Relaxed structures from a DFT study of interstitial C in HfO2 (P21/c)

They can include metastable forms, forms that only their symmetry keeps from distorting, and reference structures, such as a clean host or a free molecule. Many lattices were held, and may come from another functional. Learned potentials proposed many of the starting structures, and made any amorphous part.

A supercell with the defect (1 C, 32 Hf and 64 O atoms, charge +1, net moment 1 μB), relaxed in r2SCAN:
97
Lattice="1.7293 0 -10.4475 9.3624 0 5.2101 -5.1136 -10.3633 0.0068" pbc="T T T"
O -1.367 -8.444 -9.418
Hf 0.369 -2.406 -9.372
Hf -2.555 -10.247 -8.864
O 4.381 -0.776 -8.72
O -0.997 -6.308 -8.616
C -1.492 -7.604 -8.275
O 1.023 -3.874 -7.953
O 1.109 -9.059 -7.947
O 1.483 -6.506 -7.755
O 1.534 -1.366 -7.745
O 3.329 -4.352 -7.014
O -1.859 -9.726 -6.9
Hf 5.071 -5.402 -6.77
Hf 5.084 -0.223 -6.755
Hf -0.006 -5.354 -6.694
Hf -2.82 -7.956 -6.396
Hf 2.193 -8.002 -6.308
Hf 2.196 -2.807 -6.303
Hf 7.292 -2.82 -6.334
O 3.918 -6.93 -6.053
O 3.956 -1.805 -6.085
O -1.226 -6.758 -5.912
O 0.604 -9.1 -5.353
O 5.832 -9.114 -5.325
O 0.615 -3.926 -5.326
O 5.699 -3.92 -5.339
O 1.133 -6.432 -5.122
O 6.205 -6.427 -5.127
O 1.129 -1.251 -5.117
O 6.224 -1.257 -5.129
O 8.052 -3.548 -4.454
O -2.169 -8.614 -4.416
O 2.928 -8.645 -4.424
O 2.905 -3.426 -4.399
Hf -0.457 -7.542 -4.115
Hf 4.635 -7.549 -4.134
Hf -0.441 -2.367 -4.13
Hf 4.631 -2.347 -4.149
Hf 1.755 -10.161 -3.706
Hf -3.354 -10.108 -3.718
Hf 1.754 -4.964 -3.687
Hf 6.733 -4.909 -3.718
O -1.655 -6.069 -3.361
O 3.455 -6.038 -3.438
O 8.586 -0.888 -3.433
O 3.486 -0.822 -3.443
O 5.283 -9.033 -2.753
O 0.2 -9.031 -2.719
O 0.175 -3.838 -2.717
O 5.263 -3.809 -2.726
O 0.677 -6.514 -2.503
O 5.692 -6.439 -2.502
O 0.699 -1.322 -2.496
O 5.795 -1.328 -2.518
O 7.631 -4.295 -1.884
O 2.51 -9.51 -1.814
O 2.469 -4.325 -1.786
O -2.618 -9.469 -1.735
Hf -0.895 -5.392 -1.524
Hf 4.199 -5.387 -1.499
Hf 4.222 -0.218 -1.543
Hf 9.349 -0.199 -1.526
Hf 1.359 -7.999 -1.12
Hf 1.321 -2.799 -1.093
Hf 6.458 -2.795 -1.099
O 3.052 -6.921 -0.83
O 3.064 -1.739 -0.837
O 8.173 -1.712 -0.809
O -2.047 -6.905 -0.733
O -0.237 -9.105 -0.113
O 4.87 -9.099 -0.126
O -0.24 -3.932 -0.104
O 4.876 -3.899 -0.116
O 0.312 -6.423 0.1
O 5.352 -6.419 0.102
O 0.226 -1.279 0.121
O 5.378 -1.244 0.09
O 2.06 -8.637 0.802
O 7.208 -3.475 0.775
O 2.061 -3.411 0.832
Hf -1.105 -7.599 1.054
Hf 3.812 -7.565 1.053
Hf 3.809 -2.364 1.068
Hf 0.936 -10.179 1.535
Hf 6.013 -4.961 1.504
Hf 0.917 -4.937 1.517
O 2.624 -6.04 1.783
O 7.752 -0.878 1.812
O 4.443 -9.017 2.494
O 4.429 -3.857 2.49
O 4.931 -6.518 2.714
O 4.927 -1.357 2.698
O 1.661 -9.51 3.436
O 6.747 -4.311 3.4
Hf 8.495 -0.219 3.703
Hf 5.559 -7.932 4.093
O 7.287 -1.735 4.403

A supercell with the defect (1 C, 32 Hf and 64 O atoms, charge +1, net moment 1 μB), relaxed in HSE06:
97
Lattice="1.7293 0 -10.4475 9.3624 0 5.2101 -5.1136 -10.3633 0.0068" pbc="T T T"
O -1.368 -8.438 -9.405
Hf -2.555 -10.251 -8.858
O 4.373 -0.793 -8.706
O -1.006 -6.319 -8.611
C -1.49 -7.602 -8.276
O 1.124 -9.062 -7.955
O 1.034 -3.875 -7.958
O 1.468 -6.506 -7.75
O 1.526 -1.362 -7.737
O 3.34 -4.334 -7.031
O -1.852 -9.721 -6.914
Hf 5.066 -5.403 -6.771
Hf 5.081 -0.226 -6.755
Hf -0.009 -5.353 -6.692
Hf -2.809 -7.958 -6.404
Hf 2.198 -8.005 -6.307
Hf 2.201 -2.808 -6.301
Hf 7.297 -2.821 -6.335
O 3.947 -1.79 -6.068
O 3.906 -6.912 -6.034
O -1.232 -6.748 -5.905
O 0.616 -9.1 -5.361
O 5.848 -9.117 -5.333
O 0.625 -3.926 -5.334
O 5.711 -3.919 -5.346
O 1.122 -6.433 -5.115
O 6.193 -6.428 -5.122
O 1.119 -1.253 -5.108
O 6.213 -1.258 -5.122
O 8.059 -3.559 -4.47
O 2.941 -8.664 -4.444
O -2.158 -8.627 -4.433
O 2.915 -3.443 -4.416
Hf 9.725 -2.406 -4.161
Hf -0.463 -7.541 -4.116
Hf 4.632 -7.548 -4.133
Hf -0.445 -2.367 -4.128
Hf 4.627 -2.346 -4.148
Hf 1.76 -10.162 -3.706
Hf -3.349 -10.105 -3.719
Hf 1.759 -4.965 -3.685
Hf 6.736 -4.907 -3.722
O 3.444 -6.058 -3.419
O 8.576 -0.904 -3.414
O 3.477 -0.835 -3.427
O -1.664 -6.083 -3.347
O 5.289 -9.037 -2.76
O 0.211 -9.032 -2.727
O 0.186 -3.841 -2.724
O 5.275 -3.809 -2.736
O 0.665 -6.512 -2.497
O 5.687 -6.438 -2.499
O 0.688 -1.322 -2.487
O 5.785 -1.326 -2.51
O 7.641 -4.284 -1.9
O 2.521 -9.493 -1.831
O 2.482 -4.309 -1.803
O -2.61 -9.455 -1.747
Hf -0.9 -5.393 -1.524
Hf 4.197 -5.39 -1.499
Hf 4.218 -0.217 -1.543
Hf 9.344 -0.198 -1.524
Hf 1.362 -7.999 -1.121
Hf 1.326 -2.801 -1.092
Hf 6.463 -2.795 -1.1
O 3.04 -6.905 -0.813
O 3.055 -1.723 -0.822
O 8.162 -1.696 -0.791
O -2.052 -6.896 -0.721
O -0.232 -9.098 -0.118
O 4.879 -9.099 -0.132
O -0.23 -3.932 -0.111
O 4.888 -3.895 -0.126
O 0.304 -6.426 0.109
O 5.337 -6.416 0.11
O 0.215 -1.282 0.13
O 5.369 -1.243 0.096
O 2.072 -8.656 0.781
O 7.218 -3.49 0.757
O 2.073 -3.429 0.814
Hf -1.106 -7.6 1.056
Hf 3.808 -7.566 1.051
Hf 3.807 -2.363 1.065
Hf 0.943 -10.179 1.535
Hf 6.018 -4.96 1.502
Hf 0.921 -4.935 1.517
O 2.613 -6.057 1.8
O 7.742 -0.896 1.83
O 4.455 -9.017 2.486
O 4.44 -3.86 2.482
O 4.921 -6.518 2.722
O 4.918 -1.357 2.704
O 1.675 -9.493 3.417
O 6.758 -4.296 3.383
Hf 8.493 -0.221 3.704
Hf 5.562 -7.929 4.092
O 7.276 -1.72 4.421

A supercell with the defect (1 C, 32 Hf and 64 O atoms, charge +1, net moment 1 μB), relaxed in PBEsol:
97
Lattice="1.7293 0 -10.4475 9.3624 0 5.2101 -5.1136 -10.3633 0.0068" pbc="T T T"
O -1.376 -8.436 -9.408
Hf 0.368 -2.401 -9.371
Hf -2.559 -10.247 -8.862
O 4.38 -0.775 -8.719
O -1.004 -6.311 -8.614
C -1.492 -7.6 -8.274
O 1.11 -9.061 -7.943
O 1.025 -3.871 -7.949
O 1.483 -6.505 -7.752
O 1.533 -1.366 -7.746
O 3.332 -4.35 -7.016
O -1.856 -9.727 -6.905
Hf 5.072 -5.406 -6.772
Hf 5.088 -0.227 -6.754
Hf -0.001 -5.356 -6.693
Hf -2.816 -7.961 -6.4
Hf 2.191 -8.007 -6.308
Hf 2.195 -2.812 -6.303
Hf 7.289 -2.825 -6.335
O 3.917 -6.93 -6.051
O 3.952 -1.801 -6.082
O -1.225 -6.758 -5.914
O 0.607 -9.101 -5.349
O 5.837 -9.116 -5.324
O 0.617 -3.927 -5.323
O 5.697 -3.919 -5.34
O 1.133 -6.431 -5.121
O 6.206 -6.425 -5.132
O 1.129 -1.25 -5.117
O 6.224 -1.256 -5.131
O 8.052 -3.547 -4.455
O -2.163 -8.616 -4.422
O 2.931 -8.644 -4.425
O 2.908 -3.427 -4.401
Hf -0.454 -7.537 -4.115
Hf 4.64 -7.545 -4.135
Hf -0.437 -2.362 -4.128
Hf 4.633 -2.341 -4.148
Hf 1.753 -10.156 -3.707
Hf -3.355 -10.102 -3.718
Hf 1.753 -4.959 -3.686
Hf 6.728 -4.904 -3.721
O -1.656 -6.07 -3.361
O 3.457 -6.039 -3.435
O 8.585 -0.885 -3.431
O 3.483 -0.823 -3.44
O 5.283 -9.032 -2.752
O 0.201 -9.03 -2.717
O 0.175 -3.838 -2.714
O 5.263 -3.807 -2.725
O 0.676 -6.515 -2.504
O 5.698 -6.441 -2.508
O 0.698 -1.323 -2.497
O 5.795 -1.329 -2.519
O 7.634 -4.296 -1.886
O 2.511 -9.511 -1.814
O 2.473 -4.325 -1.788
O -2.615 -9.468 -1.74
Hf -0.894 -5.399 -1.522
Hf 4.202 -5.392 -1.498
Hf 4.224 -0.223 -1.542
Hf 9.351 -0.202 -1.525
Hf 1.355 -8.004 -1.119
Hf 1.318 -2.805 -1.093
Hf 6.458 -2.8 -1.1
O 3.049 -6.922 -0.829
O 3.06 -1.738 -0.835
O 8.172 -1.712 -0.807
O -2.049 -6.909 -0.73
O -0.237 -9.108 -0.11
O 4.87 -9.099 -0.125
O -0.241 -3.934 -0.102
O 4.878 -3.899 -0.116
O 0.313 -6.421 0.099
O 5.353 -6.418 0.098
O 0.224 -1.281 0.12
O 5.378 -1.244 0.088
O 2.061 -8.636 0.801
O 7.211 -3.474 0.774
O 2.063 -3.412 0.83
Hf -1.105 -7.598 1.058
Hf 3.814 -7.561 1.052
Hf 3.811 -2.36 1.067
Hf 0.934 -10.174 1.534
Hf 6.012 -4.955 1.502
Hf 0.914 -4.933 1.517
O 2.622 -6.04 1.783
O 7.75 -0.878 1.814
O 4.442 -9.016 2.494
O 4.43 -3.857 2.49
O 4.93 -6.519 2.708
O 4.926 -1.358 2.696
O 1.664 -9.509 3.434
O 6.749 -4.313 3.4
Hf 8.497 -0.225 3.704
Hf 5.556 -7.935 4.088
O 7.284 -1.735 4.404

A supercell with the defect (1 C, 32 Hf and 64 O atoms, charge +1, net moment 1 μB), relaxed in RPBE:
97
Lattice="1.7293 0 -10.4475 9.3624 0 5.2101 -5.1136 -10.3633 0.0068" pbc="T T T"
O -1.372 -8.443 -9.415
Hf 0.371 -2.405 -9.375
Hf -2.555 -10.246 -8.866
O 4.402 -0.736 -8.752
O -0.99 -6.303 -8.625
C -1.481 -7.606 -8.27
O 1.098 -9.057 -7.936
O 1.007 -3.872 -7.947
O 1.502 -6.506 -7.761
O 1.545 -1.375 -7.756
O 3.303 -4.391 -6.977
O -1.877 -9.748 -6.87
Hf 5.074 -5.401 -6.771
Hf 5.085 -0.218 -6.757
Hf -0.001 -5.356 -6.694
Hf -2.822 -7.956 -6.392
Hf 2.19 -8 -6.308
Hf 2.194 -2.808 -6.304
Hf 7.287 -2.82 -6.334
O 3.945 -6.969 -6.09
O 3.978 -1.837 -6.123
O -1.219 -6.766 -5.916
O 0.587 -9.1 -5.344
O 5.818 -9.113 -5.316
O 0.603 -3.929 -5.316
O 5.681 -3.922 -5.331
O 1.15 -6.429 -5.13
O 6.222 -6.422 -5.138
O 6.238 -1.252 -5.139
O 1.143 -1.247 -5.128
O -2.187 -8.588 -4.386
O 2.904 -8.608 -4.389
O 8.038 -3.53 -4.429
O 2.883 -3.389 -4.367
Hf 4.633 -2.346 -4.151
Hf -0.452 -7.541 -4.111
Hf 4.64 -7.55 -4.137
Hf -0.436 -2.366 -4.131
Hf 1.751 -10.16 -3.707
Hf -3.358 -10.109 -3.718
Hf 1.752 -4.962 -3.686
Hf 6.724 -4.909 -3.715
O 3.483 -5.997 -3.476
O 8.607 -0.854 -3.468
O 3.506 -0.793 -3.474
O -1.638 -6.043 -3.382
O 0.186 -9.03 -2.709
O 5.272 -9.029 -2.746
O 0.159 -3.833 -2.707
O 5.245 -3.805 -2.715
O 0.692 -6.518 -2.511
O 5.702 -6.446 -2.509
O 0.716 -1.325 -2.506
O 5.81 -1.335 -2.528
O 7.616 -4.316 -1.861
O 2.488 -9.547 -1.779
O -2.635 -9.498 -1.711
O 2.443 -4.361 -1.749
Hf -0.893 -5.392 -1.523
Hf 4.2 -5.386 -1.498
Hf 4.224 -0.221 -1.544
Hf 9.354 -0.2 -1.528
Hf 1.355 -8.001 -1.119
Hf 1.316 -2.798 -1.092
Hf 6.455 -2.796 -1.097
O 3.075 -6.957 -0.866
O 3.082 -1.771 -0.867
O -2.034 -6.927 -0.754
O 8.194 -1.744 -0.842
O -0.246 -9.117 -0.107
O 4.856 -9.102 -0.119
O -0.254 -3.935 -0.094
O 4.86 -3.904 -0.105
O 0.326 -6.417 0.09
O 5.367 -6.418 0.091
O 0.239 -1.272 0.11
O 5.392 -1.242 0.082
O 2.034 -8.597 0.84
O 7.19 -3.445 0.806
O 2.034 -3.37 0.871
Hf -1.099 -7.601 1.053
Hf 3.814 -7.564 1.052
Hf 3.808 -2.361 1.07
Hf 0.932 -10.179 1.535
Hf 6.008 -4.96 1.505
Hf 0.914 -4.935 1.519
O 2.648 -6.001 1.747
O 7.777 -0.84 1.777
O 4.426 -9.013 2.502
O 4.413 -3.851 2.5
O 4.943 -6.52 2.7
O 4.94 -1.358 2.689
O 6.724 -4.342 3.431
O 1.638 -9.545 3.472
Hf 8.498 -0.217 3.702
Hf 5.557 -7.934 4.088
O 7.307 -1.766 4.368
